Relaxed structures: Ca0.5Pb0.5HfO3/SrZr0.75Hf0.25O3 on KTa0.25Nb0.75O3(001)

Each layer is strained to the substrate's lattice, and an alloy is one ordered cell. In a superlattice, the layers' middles were held while the interfaces relaxed.

Bulk Ca0.5Pb0.5HfO3, strained in its (001) plane, started from a⁻a⁻c⁺ tilts (Ca0.5Pb0.5HfO3), relaxed in r2SCAN:
{"group": "P2_1/m", "cell": {"a": 5.649, "b": 8.193, "c": 5.649, "beta": 90.0}, "sites": [["Ca", "2e", 0.4952, 0.25, 0.0358], ["Hf", "2a", 0, 0, 0], ["Hf", "2d", 0.5, 0, 0.5], ["O", "2e", 0.0888, 0.75, 0.9984], ["O", "2e", 0.4313, 0.75, 0.5407], ["O", "4f", 0.2064, 0.0369, 0.2934], ["O", "4f", 0.3038, 0.0473, 0.803], ["Pb", "2e", 0.0056, 0.25, 0.5226]]}

Bulk Ca0.5Pb0.5HfO3, strained in its (001) plane, started from a⁻a⁻c⁻ tilts (Ca0.5Pb0.5HfO3), relaxed in r2SCAN:
{"group": "P2/c", "cell": {"a": 5.649, "b": 5.649, "c": 8.264, "beta": 90.09}, "sites": [["Ca", "2e", 0, 0.4889, 0.75], ["Hf", "2a", 0, 0, 0], ["Hf", "2b", 0.5, 0.5, 0], ["O", "2e", 0, 0.0685, 0.75], ["O", "2f", 0.5, 0.4484, 0.75], ["O", "4g", 0.1884, 0.3115, 0.0298], ["O", "4g", 0.3018, 0.198, 0.476], ["Pb", "2f", 0.5, 0.008, 0.75]]}

Bulk SrZr0.75Hf0.25O3, strained in its (001) plane, started from a⁻a⁻c⁺ tilts (SrZr0.75Hf0.25O3), relaxed in r2SCAN:
{"group": "P-1", "cell": {"a": 5.649, "b": 5.649, "c": 8.379, "alpha": 90.0, "beta": 90.0, "gamma": 90.0}, "sites": [["Hf", "1h", 0.5, 0.5, 0.5], ["O", "2i", 0.0141, 0.0585, 0.7499], ["O", "2i", 0.1961, 0.6959, 0.9694], ["O", "2i", 0.1999, 0.6982, 0.5305], ["O", "2i", 0.3017, 0.2001, 0.4692], ["O", "2i", 0.3041, 0.1961, 0.0309], ["O", "2i", 0.4864, 0.5578, 0.2513], ["Sr", "2i", 0.0273, 0.497, 0.2509], ["Sr", "2i", 0.4729, 0.9972, 0.7492], ["Zr", "1a", 0, 0, 0], ["Zr", "1b", 0, 0, 0.5], ["Zr", "1e", 0.5, 0.5, 0]]}

Bulk SrZr0.75Hf0.25O3, strained in its (001) plane, started from a⁻a⁻c⁻ tilts (SrZr0.75Hf0.25O3), relaxed in r2SCAN:
{"group": "P-1", "cell": {"a": 5.649, "b": 5.649, "c": 8.431, "alpha": 90.01, "beta": 90.11, "gamma": 90.0}, "sites": [["Hf", "1h", 0.5, 0.5, 0.5], ["O", "2i", 0.0005, 0.9819, 0.7499], ["O", "2i", 0.1858, 0.6857, 0.0077], ["O", "2i", 0.1891, 0.3127, 0.5072], ["O", "2i", 0.3126, 0.8109, 0.4923], ["O", "2i", 0.3144, 0.1858, 0.9927], ["O", "2i", 0.4996, 0.5177, 0.7488], ["Sr", "2i", 0, 0.5039, 0.7493], ["Sr", "2i", 0.4999, 0.9961, 0.7493], ["Zr", "1a", 0, 0, 0], ["Zr", "1b", 0, 0, 0.5], ["Zr", "1e", 0.5, 0.5, 0]]}

A superlattice of the two layers (5 Ca, 14 Hf, 72 O, 6 Pb, 13 Sr and 10 Zr atoms), relaxed in r2SCAN:
120
Lattice="5.649 0 0 0 5.649 0 -0.0052 -0.0535 49.9304" pbc="T T T"
O 4.555 3.903 0.059
O 3.883 1.027 0.297
Pb 5.648 2.732 1.996
O 2.48 3.054 2.044
Ca 2.784 5.453 2.045
O 0.432 5.613 2.042
O 3.895 1.083 3.719
O 4.503 3.959 3.827
Hf 5.621 0.005 4.099
Hf 2.829 2.823 4.098
O 1.143 1.668 4.353
O 1.713 4.542 4.459
O 5.147 0.01 6.145
Ca 2.793 0.198 6.138
O 3.202 2.59 6.142
Pb 0.031 2.956 6.13
O 1.716 4.536 7.805
O 1.166 1.658 7.891
Hf 0 0 8.193
Hf 2.825 2.825 8.193
O 4.483 3.991 8.495
O 3.933 1.113 8.58
O 0.502 -0.009 10.241
Pb 5.618 2.697 10.241
O 2.436 3.055 10.241
Ca 2.852 5.447 10.241
O 3.933 1.113 11.902
O 4.483 3.991 11.987
Hf 0 0 12.289
Hf 2.825 2.825 12.289
O 1.166 1.658 12.591
O 1.716 4.536 12.676
O 5.147 0.009 14.337
Ca 2.797 0.202 14.337
O 3.213 2.594 14.337
Pb 0.031 2.952 14.337
O 1.715 4.538 16.004
O 1.159 1.664 16.08
Hf 5.643 0.004 16.375
Hf 2.828 2.822 16.38
O 4.488 3.987 16.681
O 3.924 1.105 16.767
O 0.486 0.019 18.417
Pb 5.625 2.708 18.442
O 2.455 3.033 18.423
Ca 2.837 5.441 18.443
O 3.928 1.106 20.14
O 4.485 3.996 20.223
Hf 0.019 0.002 20.456
Hf 2.814 2.823 20.47
O 1.715 4.535 20.717
O 1.154 1.679 20.774
O 5.352 -0.013 22.553
Sr 2.809 0.137 22.559
O 3.151 2.755 22.56
Pb 5.629 2.926 22.604
O 1.092 1.751 24.53
O 1.76 4.596 24.514
Zr 5.63 0.014 24.658
Zr 2.839 2.851 24.678
O 3.897 1.087 24.843
O 4.571 3.918 24.899
O 0.199 0.034 26.765
Sr 2.794 -0.012 26.779
Sr 0.033 2.793 26.799
O 2.628 2.825 26.779
O 4.561 1.735 28.781
O 3.899 4.549 28.765
Zr 0.007 -0.016 28.863
Hf 2.817 2.809 28.869
O 1.766 1.055 28.973
O 1.066 3.868 28.965
Sr 2.857 -0.029 30.965
O 5.522 -0.009 30.967
O 2.945 2.822 30.959
Sr 5.617 2.797 30.967
O 1.048 1.755 33.007
O 1.774 4.579 33.004
Zr -0.002 -0.021 33.069
O 3.871 1.029 33.133
Zr 2.823 2.804 33.069
O 4.597 3.852 33.13
O 0.1 -0.027 35.177
Sr 2.8 -0.025 35.183
Sr 0.02 2.8 35.182
O 2.722 2.802 35.186
O 4.578 1.737 37.219
O 3.88 4.552 37.223
Zr -0.003 -0.029 37.284
O 1.764 1.039 37.345
Hf 2.822 2.796 37.284
O 1.066 3.854 37.349
Sr 2.843 -0.033 39.386
O 5.543 -0.03 39.391
O 2.921 2.789 39.382
Sr 5.624 2.791 39.386
O 1.047 1.741 41.434
O 1.775 4.566 41.418
Zr 0 -0.034 41.501
Zr 2.821 2.793 41.497
O 3.877 1.021 41.582
O 4.594 3.841 41.557
Sr 2.793 -0.034 43.612
Sr 0.038 2.813 43.598
O 2.681 2.807 43.613
O 0.135 5.566 43.608
O 4.586 1.732 45.557
O 3.887 4.538 45.624
Zr 5.636 -0.029 45.717
Hf 2.836 2.783 45.706
O 1.747 1.05 45.79
O 1.106 3.882 45.85
Sr 2.839 -0.037 47.791
O 5.409 -0.011 47.822
O 3.052 2.688 47.796
Sr 5.622 2.801 47.784
O 1.083 1.65 49.672
O 1.709 4.473 49.66
Zr 2.805 2.735 49.896
Hf 0.007 5.582 49.917
